Relaxed structures from a DFT study of As substituting for Si at the (011) twin boundary in C54 TiSi2

They can include metastable forms and reference structures, such as a clean host or a free molecule. Learned potentials proposed many of the starting structures, and made any amorphous part.

A periodic cell (AsSi63Ti32), relaxed in r2SCAN:
96
Lattice="9.5577 0 0 4.7789 8.228 8.5215 4.7789 -8.228 8.5215" pbc="T T T"
Ti 2.388 0 0.002
Ti 7.166 -0.001 0.001
Si 3.589 -0.725 2.126
Si 8.361 -0.725 2.13
Si 5.971 0.723 2.128
Si 10.752 0.72 2.132
Ti 8.363 2.05 2.131
Ti 3.584 2.052 2.126
Si 9.497 -2.763 4.199
Si 2.395 -1.303 4.249
Ti 7.164 -4.107 4.255
Ti 11.943 -4.111 4.274
Si 4.773 -2.779 4.263
Si 7.155 -1.324 4.263
Ti 4.777 0.006 4.261
Ti 9.554 0.002 4.261
Si 2.389 1.338 4.261
Si 7.163 1.335 4.257
Si 4.776 2.782 4.258
Si 9.553 2.779 4.262
Ti 7.164 4.117 4.263
Ti 10.75 -6.157 6.389
Si 3.646 -4.888 6.384
Si 8.299 -4.888 6.394
Si 5.972 -3.387 6.39
As 10.751 -3.377 6.391
Ti 8.371 -2.064 6.385
Ti 13.13 -2.064 6.393
Si 5.972 -0.718 6.389
Si 10.751 -0.661 6.389
Si 3.587 0.731 6.393
Si 8.355 0.731 6.388
Ti 5.971 2.055 6.388
Ti 10.75 2.068 6.388
Si 3.585 3.392 6.388
Si 8.36 3.392 6.39
Si 5.971 4.837 6.39
Si 10.75 4.835 6.39
Ti 3.582 6.167 6.389
Ti 8.361 6.167 6.388
Si 9.559 -6.896 8.516
Si 14.335 -6.901 8.524
Si 7.15 -5.454 8.532
Si 11.959 -5.457 8.529
Ti 9.559 -4.111 8.507
Ti 14.337 -4.107 8.526
Si 7.171 -2.779 8.515
Si 4.787 -1.324 8.517
Si 9.547 -1.303 8.531
Ti 7.167 0.006 8.521
Ti 11.948 0.002 8.521
Si 4.78 1.336 8.521
Si 9.555 1.338 8.517
Si 7.166 2.781 8.522
Si 11.947 2.779 8.518
Ti 4.78 4.116 8.519
Ti 9.556 4.117 8.522
Si 7.167 5.447 8.519
Si 11.941 5.452 8.514
Si 9.556 6.893 8.52
Si 14.334 6.888 8.521
Si 12.005 -2.763 8.579
Si 10.752 -4.84 10.647
Si 8.362 -3.393 10.648
Ti 5.973 -2.062 10.649
Si 13.142 -0.724 10.649
Si 10.749 0.72 10.649
Ti 13.138 2.05 10.646
Si 10.753 3.39 10.645
Si 13.122 4.821 10.627
Ti 5.974 6.166 10.648
Ti 10.749 6.166 10.65
Si 15.529 -4.838 10.655
Si 13.158 -3.406 10.675
Ti 10.747 -2.062 10.65
Si 8.356 -0.725 10.652
Si 15.53 0.722 10.652
Ti 8.359 2.052 10.651
Si 15.53 3.388 10.653
Si 8.36 4.835 10.654
Ti 7.167 -4.11 12.781
Si 9.556 -2.781 12.78
Si 14.339 -2.775 12.785
Si 11.944 -1.339 12.78
Si 16.723 -1.334 12.781
Ti 9.556 0 12.78
Ti 14.336 -0.002 12.781
Si 11.946 1.327 12.776
Si 16.722 1.332 12.783
Si 9.571 2.774 12.769
Si 14.32 2.771 12.773
Si 10.752 -0.729 14.911
Si 15.53 -0.721 14.911
Si 13.14 0.712 14.91
Si 17.918 0.711 14.913
Ti 10.751 2.04 14.91

A periodic cell (AsSi127Ti64), relaxed in r2SCAN with the first 40 atoms held:
192
Lattice="9.5577 5.9227 0 -9.5577 5.9227 0 0 0 23.9105" pbc="T T T"
Ti -0.637 1.711 0
Ti -4.143 4.672 0
Ti 0.637 4.673 0
Ti 5.416 4.672 0
Ti -5.416 7.634 0
Ti -0.637 7.634 0
Ti 4.142 7.634 0
Ti 0.637 10.595 0
Si -3 2.649 1.154
Si 1.779 2.649 1.154
Si -6.558 5.611 1.154
Si -1.779 5.611 1.154
Si 3 5.611 1.154
Si 7.779 5.611 1.154
Si -3 8.572 1.154
Si 1.779 8.572 1.154
Si 0.604 0.649 1.992
Si -5.383 3.61 1.992
Si -0.604 3.61 1.992
Si 4.175 3.611 1.992
Si -4.175 6.572 1.992
Si 0.604 6.572 1.992
Si 5.383 6.572 1.992
Si -0.604 9.533 1.992
Si 0.604 0.649 21.918
Si -5.383 3.61 21.918
Si -0.604 3.61 21.918
Si 4.175 3.611 21.918
Si -4.175 6.572 21.918
Si 0.604 6.572 21.918
Si 5.383 6.572 21.918
Si -0.604 9.533 21.918
Si -3 2.649 22.756
Si 1.779 2.649 22.756
Si -6.558 5.611 22.756
Si -1.779 5.611 22.756
Si 3 5.611 22.756
Si 7.779 5.611 22.756
Si -3 8.572 22.756
Si 1.779 8.572 22.756
Ti -1.778 1.573 3.026
Ti -3 4.534 3.027
Ti 1.778 4.534 3.027
Ti 6.558 4.534 3.028
Ti -6.557 7.498 3.027
Ti -1.779 7.496 3.027
Ti 3.001 7.496 3.026
Ti 1.778 10.457 3.026
Si 0.588 2.504 3.978
Si -5.37 5.467 3.977
Si -0.59 5.464 3.975
Si 4.189 5.467 3.979
Si -4.19 8.427 3.979
Si 0.587 8.432 3.978
Si 5.369 8.427 3.977
Si -0.588 11.389 3.977
Si -1.786 3.516 5.022
Si 2.99 3.518 5.022
Si -7.77 6.479 5.02
Si -2.991 6.477 5.022
Si 1.782 6.481 5.014
Si 6.568 6.479 5.022
Si -1.785 9.443 5.023
Si 2.99 9.441 5.02
Ti -0.596 1.473 5.978
Ti -4.183 4.429 5.969
Ti 0.595 4.439 5.975
Ti 5.377 4.441 5.976
Ti -5.376 7.401 5.979
Ti -0.596 7.399 5.973
Ti 4.185 7.402 5.976
Ti 0.595 10.363 5.979
Si -2.99 2.391 6.93
Si 1.782 2.39 6.928
Si -6.571 5.356 6.926
Si -1.784 5.354 6.926
Si 2.976 5.382 6.921
Si 7.766 5.355 6.938
Si -2.986 8.306 6.91
Si 1.789 8.323 6.927
Si 4.135 3.445 7.925
Si -4.188 6.326 7.93
Si 0.593 0.447 7.969
Si -5.37 3.41 7.974
Si -0.592 3.407 7.97
Si 0.59 6.379 7.968
Si 5.367 6.37 7.983
Si -0.591 9.328 7.975
Ti -1.782 1.384 8.931
Ti -2.999 4.335 8.921
Ti 1.774 4.346 8.915
Ti 6.551 4.323 8.941
Ti -6.542 7.316 8.936
Ti -1.787 7.31 8.938
Ti 2.998 7.304 8.927
Ti 1.78 10.266 8.926
Si -0.579 5.26 9.943
Si 0.594 2.306 9.957
Si -5.383 5.244 9.955
Si 4.158 5.266 9.966
As -4.151 8.201 10.002
Si 0.617 8.221 9.959
Si 5.38 8.225 9.965
Si -0.578 11.22 9.955
Si -1.782 3.272 10.807
Si 2.912 3.293 10.836
Si -2.893 6.129 10.824
Si -7.772 6.238 10.802
Si 1.784 6.228 10.808
Si 6.557 6.223 10.803
Si -1.678 9.242 10.815
Si 2.995 9.188 10.805
Ti -0.638 1.246 11.959
Ti -4.15 4.203 11.962
Ti 0.626 4.209 11.965
Ti 5.411 4.203 11.957
Ti -5.424 7.172 11.961
Ti -0.636 7.164 11.959
Ti 4.14 7.166 11.96
Ti 0.641 10.137 11.956
Si -1.783 3.269 13.115
Si 2.998 3.272 13.125
Si -7.786 6.235 13.113
Si -3.012 6.23 13.119
Si 1.774 6.229 13.116
Si 6.555 6.231 13.11
Si -1.78 9.191 13.115
Si 2.998 9.191 13.113
Si 0.597 2.31 13.957
Si -5.393 5.267 13.953
Si -0.61 5.269 13.959
Si 4.175 5.271 13.952
Si -4.181 8.229 13.959
Si 0.601 8.232 13.953
Si 5.378 8.227 13.955
Si -0.607 11.192 13.953
Ti -1.782 1.384 14.985
Ti -3.006 4.343 14.987
Ti 1.774 4.345 14.991
Ti 6.554 4.344 14.985
Ti -6.561 7.308 14.984
Ti -1.782 7.308 14.984
Ti 2.997 7.308 14.985
Ti 1.776 10.266 14.987
Si 0.587 0.45 15.938
Si -5.373 3.411 15.939
Si -0.595 3.411 15.941
Si 4.185 3.412 15.941
Si -4.193 6.373 15.938
Si 0.586 6.374 15.939
Si 5.366 6.373 15.939
Si -0.592 9.333 15.94
Si -2.994 2.399 16.982
Si 1.785 2.399 16.982
Si -6.57 5.359 16.982
Si -1.791 5.36 16.982
Si 2.988 5.36 16.983
Si 7.767 5.359 16.981
Si -2.993 8.322 16.981
Si 1.785 8.322 16.981
Ti -0.598 1.476 17.937
Ti -4.185 4.443 17.933
Ti 0.594 4.443 17.933
Ti 5.373 4.443 17.933
Ti -5.376 7.399 17.937
Ti -0.598 7.399 17.938
Ti 4.181 7.399 17.937
Ti 0.594 10.365 17.933
Si -1.789 3.519 18.89
Si 2.99 3.519 18.89
Si -7.771 6.482 18.889
Si -2.992 6.482 18.889
Si 1.786 6.482 18.889
Si 6.566 6.482 18.889
Si -1.788 9.442 18.89
Si 2.99 9.442 18.89
Si 0.589 2.507 19.932
Si -5.369 5.468 19.932
Si -0.59 5.468 19.932
Si 4.189 5.468 19.932
Si -4.19 8.43 19.932
Si 0.589 8.43 19.932
Si 5.368 8.43 19.932
Si -0.59 11.39 19.932
Ti -1.779 1.575 20.883
Ti -3.001 4.534 20.885
Ti 1.778 4.534 20.885
Ti 6.557 4.534 20.885
Ti -6.557 7.498 20.883
Ti -1.779 7.498 20.883
Ti 3 7.498 20.883
Ti 1.778 10.457 20.885

A periodic cell (AsSi127Ti64), relaxed in r2SCAN with the first 40 atoms held:
192
Lattice="9.5577 5.9227 0 -9.5577 5.9227 0 0 0 23.9105" pbc="T T T"
Ti -0.637 1.711 0
Ti -4.143 4.672 0
Ti 0.637 4.673 0
Ti 5.416 4.672 0
Ti -5.416 7.634 0
Ti -0.637 7.634 0
Ti 4.142 7.634 0
Ti 0.637 10.595 0
Si -3 2.649 1.154
Si 1.779 2.649 1.154
Si -6.558 5.611 1.154
Si -1.779 5.611 1.154
Si 3 5.611 1.154
Si 7.779 5.611 1.154
Si -3 8.572 1.154
Si 1.779 8.572 1.154
Si 0.604 0.649 1.992
Si -5.383 3.61 1.992
Si -0.604 3.61 1.992
Si 4.175 3.611 1.992
Si -4.175 6.572 1.992
Si 0.604 6.572 1.992
Si 5.383 6.572 1.992
Si -0.604 9.533 1.992
Si 0.604 0.649 21.918
Si -5.383 3.61 21.918
Si -0.604 3.61 21.918
Si 4.175 3.611 21.918
Si -4.175 6.572 21.918
Si 0.604 6.572 21.918
Si 5.383 6.572 21.918
Si -0.604 9.533 21.918
Si -3 2.649 22.756
Si 1.779 2.649 22.756
Si -6.558 5.611 22.756
Si -1.779 5.611 22.756
Si 3 5.611 22.756
Si 7.779 5.611 22.756
Si -3 8.572 22.756
Si 1.779 8.572 22.756
Ti -1.779 1.574 3.028
Ti -3 4.534 3.028
Ti 1.778 4.535 3.026
Ti 6.557 4.533 3.027
Ti -6.557 7.497 3.027
Ti -1.779 7.497 3.027
Ti 3.001 7.496 3.027
Ti 1.778 10.457 3.027
Si 0.589 2.507 3.978
Si -5.368 5.466 3.978
Si -0.59 5.466 3.976
Si 4.19 5.466 3.978
Si -4.189 8.427 3.978
Si 0.589 8.428 3.979
Si 5.368 8.427 3.979
Si -0.591 11.388 3.976
Si -1.789 3.52 5.024
Si 2.992 3.519 5.018
Si -7.77 6.48 5.019
Si -2.991 6.479 5.023
Si 1.786 6.478 5.018
Si 6.565 6.478 5.023
Si -1.789 9.439 5.022
Si 2.991 9.44 5.021
Ti -0.6 1.476 5.973
Ti -4.184 4.438 5.978
Ti 0.594 4.439 5.977
Ti 5.375 4.436 5.977
Ti -5.375 7.399 5.975
Ti -0.597 7.397 5.975
Ti 4.183 7.397 5.976
Ti 0.595 10.362 5.974
Si -2.993 2.394 6.93
Si 1.788 2.402 6.924
Si -6.569 5.358 6.926
Si -1.789 5.359 6.933
Si 2.984 5.361 6.929
Si 7.767 5.354 6.932
Si -2.988 8.318 6.936
Si 1.786 8.318 6.929
Si 0.602 0.455 7.952
Si -5.374 3.408 7.969
Si -0.593 3.406 7.973
Si 4.174 3.415 7.962
Si -4.188 6.365 7.969
Si 0.584 6.368 7.973
Si 5.365 6.366 7.976
Si -0.578 9.334 7.963
Ti -1.783 1.376 8.927
Ti -3.002 4.337 8.924
Ti 1.775 4.337 8.924
Ti 6.556 4.334 8.941
Ti -6.563 7.302 8.919
Ti 3 7.299 8.925
Ti 1.778 10.269 8.929
Ti -1.781 7.322 8.951
Si -4.245 8.194 9.924
Si 0.669 8.194 9.946
Si -0.546 11.233 9.934
Si 0.6 2.3 9.961
Si -5.384 5.264 9.958
Si -0.609 5.268 9.961
Si 4.173 5.258 9.963
Si 5.368 8.237 9.957
Si -1.784 3.265 10.8
Si 2.987 3.264 10.806
Si -7.759 6.234 10.813
Si -3.018 6.209 10.799
Si 1.804 6.204 10.806
Si 6.529 6.268 10.809
Si 3.005 9.194 10.804
As -1.806 9.22 10.882
Ti -0.633 7.168 11.949
Ti -0.639 1.241 11.956
Ti -4.148 4.202 11.959
Ti 0.63 4.201 11.953
Ti 5.411 4.203 11.952
Ti -5.42 7.162 11.964
Ti 4.141 7.165 11.959
Ti 0.632 10.125 11.952
Si -1.784 3.266 13.108
Si 3 3.268 13.111
Si -7.78 6.229 13.114
Si -3.002 6.225 13.108
Si 1.784 6.217 13.109
Si 6.554 6.228 13.113
Si 3.002 9.193 13.111
Si -1.721 9.187 13.215
Si -0.606 5.263 13.946
Si 0.599 2.305 13.951
Si -5.385 5.266 13.954
Si 4.176 5.266 13.953
Si -4.173 8.229 13.952
Si 0.623 8.212 13.954
Si 5.378 8.227 13.955
Si -0.593 11.216 13.952
Ti -1.783 1.385 14.986
Ti -3.002 4.341 14.985
Ti 1.776 4.34 14.986
Ti 6.547 4.347 14.995
Ti -6.559 7.306 14.983
Ti -1.781 7.29 14.993
Ti 2.998 7.304 14.982
Ti 1.776 10.263 14.986
Si 0.59 0.449 15.942
Si -5.371 3.408 15.939
Si -0.592 3.409 15.938
Si 4.186 3.409 15.939
Si -4.193 6.37 15.938
Si 0.589 6.368 15.939
Si 5.364 6.376 15.94
Si -0.593 9.327 15.936
Si -2.993 2.399 16.983
Si 1.787 2.398 16.98
Si -6.568 5.357 16.981
Si -1.791 5.353 16.985
Si 2.989 5.357 16.982
Si 7.768 5.357 16.983
Si -2.996 8.319 16.984
Si 1.788 8.318 16.982
Ti -0.598 1.474 17.937
Ti -4.185 4.441 17.934
Ti 0.594 4.44 17.933
Ti 5.373 4.442 17.933
Ti -5.377 7.396 17.937
Ti -0.598 7.397 17.934
Ti 4.181 7.398 17.939
Ti 0.594 10.363 17.93
Si -1.788 3.517 18.892
Si 2.991 3.518 18.89
Si -7.771 6.48 18.888
Si -2.992 6.48 18.889
Si 1.787 6.48 18.889
Si 6.565 6.481 18.889
Si -1.788 9.441 18.889
Si 2.99 9.441 18.89
Si 0.589 2.506 19.932
Si -5.369 5.467 19.933
Si -0.59 5.467 19.932
Si 4.189 5.467 19.933
Si -4.19 8.429 19.932
Si 0.589 8.429 19.931
Si 5.368 8.429 19.933
Si -0.589 11.389 19.932
Ti -1.778 1.574 20.883
Ti -3.001 4.533 20.886
Ti 1.778 4.533 20.885
Ti 6.557 4.533 20.885
Ti -6.557 7.497 20.882
Ti -1.779 7.497 20.882
Ti 3 7.497 20.882
Ti 1.778 10.456 20.885

A slab (AsSi127Ti64), relaxed in r2SCAN with the first 40 atoms held:
192
Lattice="9.5577 5.9227 0 -9.5577 5.9227 0 0 0 36.36" pbc="T T F"
Si 0.636 0.672 14.702
Si -5.349 3.63 14.705
Si -0.57 3.63 14.705
Si 4.209 3.63 14.705
Si -4.143 6.595 14.702
Si 0.636 6.595 14.702
Si 5.415 6.595 14.702
Si -0.57 9.553 14.705
Si -2.964 2.669 15.547
Si 1.815 2.669 15.547
Si -6.527 5.633 15.548
Si -1.748 5.633 15.548
Si 3.031 5.633 15.548
Si 7.81 5.633 15.548
Si -2.964 8.592 15.547
Si 1.815 8.592 15.547
Ti -0.604 1.732 16.701
Ti -4.108 4.691 16.7
Ti 0.671 4.692 16.7
Ti 5.45 4.691 16.7
Ti -5.383 7.656 16.701
Ti -0.604 7.655 16.701
Ti 4.175 7.655 16.701
Ti 0.671 10.614 16.7
Si -2.963 2.673 17.856
Si 1.816 2.673 17.856
Si -6.526 5.635 17.856
Si -1.747 5.635 17.856
Si 3.032 5.635 17.856
Si 7.811 5.635 17.856
Si -2.963 8.596 17.856
Si 1.816 8.596 17.856
Si 0.637 0.671 18.694
Si -5.348 3.632 18.695
Si -0.569 3.632 18.695
Si 4.21 3.632 18.695
Si -4.142 6.594 18.694
Si 0.637 6.594 18.694
Si 5.416 6.594 18.694
Si -0.569 9.555 18.695
Si -0.267 3.095 6.48
Si 4.479 3.174 6.485
As -5.29 5.458 6.594
Si 0.054 8.84 6.571
Si 4.567 8.972 6.567
Si -0.651 5.352 6.893
Si 4.082 5.415 6.903
Si -0.582 11.14 6.915
Ti -2.957 4.283 7.718
Ti 1.819 4.279 7.74
Ti 1.923 10.239 7.741
Ti -1.741 1.359 7.792
Ti 6.568 4.329 7.769
Ti -6.495 7.302 7.825
Ti -1.756 7.347 7.792
Ti 2.933 7.383 7.789
Si -8.871 6.333 8.716
Si -4.101 6.32 8.741
Si 0.657 6.33 8.735
Si 5.424 6.363 8.732
Si -0.555 3.381 8.806
Si 4.214 3.411 8.82
Si -0.556 9.327 8.811
Si -5.33 3.36 8.87
Si -2.954 2.433 9.71
Si 1.812 2.44 9.718
Si -1.72 5.347 9.71
Si 3.044 5.368 9.713
Si 7.829 5.357 9.734
Si -2.963 8.369 9.72
Si -6.512 5.34 9.779
Si 1.801 8.377 9.761
Ti -0.559 1.472 10.695
Ti -4.122 4.463 10.727
Ti 0.641 4.467 10.721
Ti 5.423 4.48 10.72
Ti -5.342 7.405 10.691
Ti -0.567 7.399 10.708
Ti 4.211 7.398 10.722
Ti 0.642 10.399 10.744
Si -1.752 3.523 11.681
Si 3.023 3.529 11.681
Si -7.725 6.508 11.671
Si -2.949 6.509 11.656
Si 1.825 6.501 11.671
Si 6.612 6.509 11.673
Si -1.753 9.45 11.688
Si 3.026 9.455 11.688
Si 0.62 2.519 12.716
Si -5.33 5.484 12.722
Si -0.556 5.474 12.725
Si 4.225 5.479 12.724
Si -4.159 8.441 12.713
Si 0.619 8.439 12.723
Si 5.406 8.44 12.722
Si -0.559 11.406 12.728
Ti -1.748 1.595 13.674
Ti -2.964 4.555 13.669
Ti 1.814 4.553 13.673
Ti 6.592 4.551 13.674
Ti -6.528 7.518 13.669
Ti -1.75 7.514 13.667
Ti 3.031 7.514 13.67
Ti 1.813 10.476 13.674
Ti -1.744 1.595 19.729
Ti -2.966 4.557 19.727
Ti 1.812 4.557 19.727
Ti 6.591 4.557 19.727
Ti -6.523 7.518 19.729
Ti -1.744 7.518 19.729
Ti 3.034 7.518 19.729
Ti 1.812 10.479 19.727
Si 0.624 2.529 20.683
Si -5.334 5.488 20.682
Si -0.556 5.488 20.682
Si 4.224 5.488 20.681
Si -4.155 8.452 20.683
Si 0.624 8.452 20.683
Si 5.403 8.452 20.683
Si -0.556 11.411 20.682
Si -1.756 3.541 21.724
Si 3.023 3.541 21.724
Si -7.737 6.497 21.721
Si -2.958 6.497 21.721
Si 1.821 6.497 21.721
Si 6.6 6.497 21.721
Si -1.756 9.463 21.724
Si 3.023 9.463 21.725
Ti -0.562 1.498 22.678
Ti -4.153 4.46 22.681
Ti 0.626 4.46 22.681
Ti 5.405 4.46 22.681
Ti -5.341 7.42 22.678
Ti -0.562 7.421 22.678
Ti 4.217 7.42 22.678
Ti 0.626 10.383 22.681
Si -2.954 2.422 23.634
Si 1.825 2.422 23.634
Si -6.539 5.382 23.639
Si -1.76 5.382 23.639
Si 3.019 5.382 23.639
Si 7.798 5.382 23.639
Si -2.954 8.345 23.634
Si 1.825 8.345 23.634
Si 0.633 0.457 24.668
Si -5.336 3.437 24.684
Si -0.557 3.437 24.684
Si 4.222 3.437 24.684
Si -4.146 6.379 24.667
Si 0.633 6.379 24.668
Si 5.412 6.379 24.667
Si -0.557 9.36 24.684
Ti -1.743 1.41 25.631
Ti -6.522 7.333 25.631
Ti -1.743 7.332 25.631
Ti 3.036 7.332 25.631
Ti -2.956 4.34 25.654
Ti 1.823 4.34 25.654
Ti 6.602 4.34 25.654
Ti 1.823 10.262 25.654
Si 0.665 2.295 26.633
Si -5.355 5.305 26.633
Si -0.576 5.305 26.632
Si 4.202 5.305 26.632
Si -4.114 8.217 26.633
Si 0.665 8.217 26.633
Si 5.443 8.217 26.633
Si -0.577 11.228 26.632
Si -7.723 6.259 27.54
Si -2.945 6.259 27.54
Si 1.834 6.259 27.54
Si 6.613 6.259 27.54
Si -1.722 3.275 27.624
Si 3.057 3.275 27.624
Si -1.721 9.198 27.624
Si 3.057 9.198 27.624
Ti -0.564 1.225 28.611
Ti -4.158 4.274 28.557
Ti 0.62 4.274 28.557
Ti 5.399 4.274 28.557
Ti -5.343 7.148 28.611
Ti -0.564 7.148 28.611
Ti 4.215 7.148 28.611
Ti 0.62 10.197 28.557
Si -3.042 2.278 29.452
Si 1.737 2.277 29.452
Si -3.042 8.2 29.452
Si 1.737 8.2 29.452
Si -7.384 5.939 29.86
Si -2.605 5.939 29.86
Si 2.174 5.939 29.86
Si 6.952 5.939 29.86

A slab (AsSi127Ti64), relaxed in r2SCAN with the first 40 atoms held:
192
Lattice="9.5577 5.9227 0 -9.5577 5.9227 0 0 0 36.36" pbc="T T F"
Si 0.636 0.672 14.702
Si -5.349 3.63 14.705
Si -0.57 3.63 14.705
Si 4.209 3.63 14.705
Si -4.143 6.595 14.702
Si 0.636 6.595 14.702
Si 5.415 6.595 14.702
Si -0.57 9.553 14.705
Si -2.964 2.669 15.547
Si 1.815 2.669 15.547
Si -6.527 5.633 15.548
Si -1.748 5.633 15.548
Si 3.031 5.633 15.548
Si 7.81 5.633 15.548
Si -2.964 8.592 15.547
Si 1.815 8.592 15.547
Ti -0.604 1.732 16.701
Ti -4.108 4.691 16.7
Ti 0.671 4.692 16.7
Ti 5.45 4.691 16.7
Ti -5.383 7.656 16.701
Ti -0.604 7.655 16.701
Ti 4.175 7.655 16.701
Ti 0.671 10.614 16.7
Si -2.963 2.673 17.856
Si 1.816 2.673 17.856
Si -6.526 5.635 17.856
Si -1.747 5.635 17.856
Si 3.032 5.635 17.856
Si 7.811 5.635 17.856
Si -2.963 8.596 17.856
Si 1.816 8.596 17.856
Si 0.637 0.671 18.694
Si -5.348 3.632 18.695
Si -0.569 3.632 18.695
Si 4.21 3.632 18.695
Si -4.142 6.594 18.694
Si 0.637 6.594 18.694
Si 5.416 6.594 18.694
Si -0.569 9.555 18.695
As 4.654 3.05 6.488
Si -0.185 3.063 6.509
Si -0.218 8.997 6.505
Si 4.54 9.02 6.494
Si -0.654 5.326 6.91
Si -5.435 5.353 6.91
Si 4.144 5.375 6.886
Si -0.641 11.264 6.892
Ti 1.831 10.208 7.748
Ti -1.763 1.402 7.803
Ti -2.961 4.284 7.751
Ti 1.806 4.302 7.775
Ti 6.626 4.299 7.758
Ti -6.557 7.337 7.816
Ti -1.757 7.325 7.808
Ti 3.002 7.335 7.794
Si -8.896 6.327 8.737
Si -4.109 6.328 8.736
Si 0.656 6.341 8.734
Si 5.442 6.331 8.732
Si -5.337 3.392 8.819
Si -0.565 3.394 8.822
Si -0.555 9.322 8.822
Si 4.176 3.398 8.85
Si -2.969 2.437 9.725
Si 1.79 2.427 9.734
Si -6.505 5.351 9.726
Si -1.728 5.352 9.73
Si 3.043 5.376 9.73
Si 7.841 5.356 9.733
Si -2.961 8.364 9.728
Si 1.81 8.364 9.728
Ti -0.567 1.475 10.708
Ti -4.133 4.468 10.727
Ti 0.645 4.473 10.726
Ti 5.426 4.472 10.717
Ti -5.345 7.399 10.694
Ti -0.567 7.4 10.705
Ti 4.215 7.398 10.703
Ti 0.648 10.392 10.732
Si -1.756 3.525 11.686
Si 3.027 3.525 11.681
Si -7.728 6.505 11.672
Si -2.95 6.505 11.668
Si 1.832 6.505 11.674
Si 6.609 6.506 11.67
Si -1.752 9.45 11.688
Si 3.025 9.447 11.687
Si 0.62 2.517 12.72
Si -5.334 5.478 12.725
Si -0.555 5.479 12.724
Si 4.225 5.477 12.721
Si -4.159 8.441 12.716
Si 0.623 8.44 12.72
Si 5.4 8.438 12.72
Si -0.555 11.402 12.726
Ti -1.75 1.592 13.671
Ti -2.966 4.552 13.673
Ti 1.815 4.552 13.671
Ti 6.592 4.552 13.673
Ti -6.528 7.517 13.669
Ti -1.75 7.516 13.669
Ti 3.03 7.515 13.672
Ti 1.814 10.475 13.673
Ti -1.744 1.595 19.729
Ti -2.966 4.556 19.727
Ti 1.812 4.557 19.727
Ti 6.591 4.557 19.727
Ti -6.523 7.518 19.729
Ti -1.744 7.518 19.729
Ti 3.034 7.518 19.729
Ti 1.812 10.479 19.727
Si 0.624 2.529 20.683
Si -5.334 5.488 20.682
Si -0.555 5.488 20.682
Si 4.223 5.487 20.682
Si -4.155 8.452 20.683
Si 0.624 8.452 20.683
Si 5.403 8.452 20.683
Si -0.555 11.41 20.682
Si -1.756 3.54 21.724
Si 3.023 3.54 21.724
Si -7.737 6.497 21.721
Si -2.958 6.497 21.721
Si 1.821 6.497 21.721
Si 6.6 6.497 21.721
Si -1.756 9.463 21.724
Si 3.023 9.463 21.724
Ti -0.562 1.497 22.678
Ti -4.153 4.46 22.681
Ti 0.626 4.46 22.681
Ti 5.405 4.46 22.681
Ti -5.341 7.42 22.678
Ti -0.562 7.42 22.678
Ti 4.217 7.42 22.678
Ti 0.626 10.383 22.681
Si -2.954 2.422 23.634
Si 1.825 2.422 23.634
Si -6.539 5.382 23.639
Si -1.76 5.382 23.639
Si 3.019 5.382 23.639
Si 7.798 5.382 23.639
Si -2.954 8.344 23.634
Si 1.825 8.345 23.634
Si 0.633 0.456 24.667
Si -5.336 3.437 24.684
Si -0.557 3.437 24.684
Si 4.222 3.437 24.684
Si -4.146 6.379 24.667
Si 0.633 6.379 24.667
Si 5.412 6.379 24.667
Si -0.557 9.359 24.684
Ti -1.743 1.409 25.63
Ti -6.522 7.332 25.63
Ti -1.743 7.332 25.63
Ti 3.036 7.332 25.63
Ti -2.956 4.339 25.654
Ti 1.823 4.339 25.654
Ti 6.602 4.339 25.654
Ti 1.823 10.262 25.654
Si 0.665 2.294 26.633
Si -5.355 5.304 26.632
Si -0.576 5.304 26.632
Si 4.202 5.304 26.632
Si -4.114 8.217 26.633
Si 0.664 8.217 26.633
Si 5.443 8.217 26.633
Si -0.576 11.227 26.632
Si -7.723 6.258 27.54
Si -2.945 6.258 27.54
Si 1.834 6.258 27.54
Si 6.613 6.258 27.54
Si -1.721 3.275 27.624
Si 3.057 3.275 27.624
Si -1.722 9.197 27.624
Si 3.057 9.198 27.624
Ti -0.564 1.225 28.611
Ti -4.158 4.273 28.557
Ti 0.62 4.274 28.557
Ti 5.399 4.274 28.557
Ti -5.343 7.147 28.611
Ti -0.564 7.147 28.611
Ti 4.214 7.147 28.611
Ti 0.62 10.196 28.557
Si -3.042 2.276 29.451
Si 1.737 2.277 29.451
Si -3.042 8.199 29.451
Si 1.737 8.2 29.451
Si -7.384 5.938 29.859
Si -2.605 5.938 29.86
Si 2.173 5.939 29.86
Si 6.953 5.938 29.859
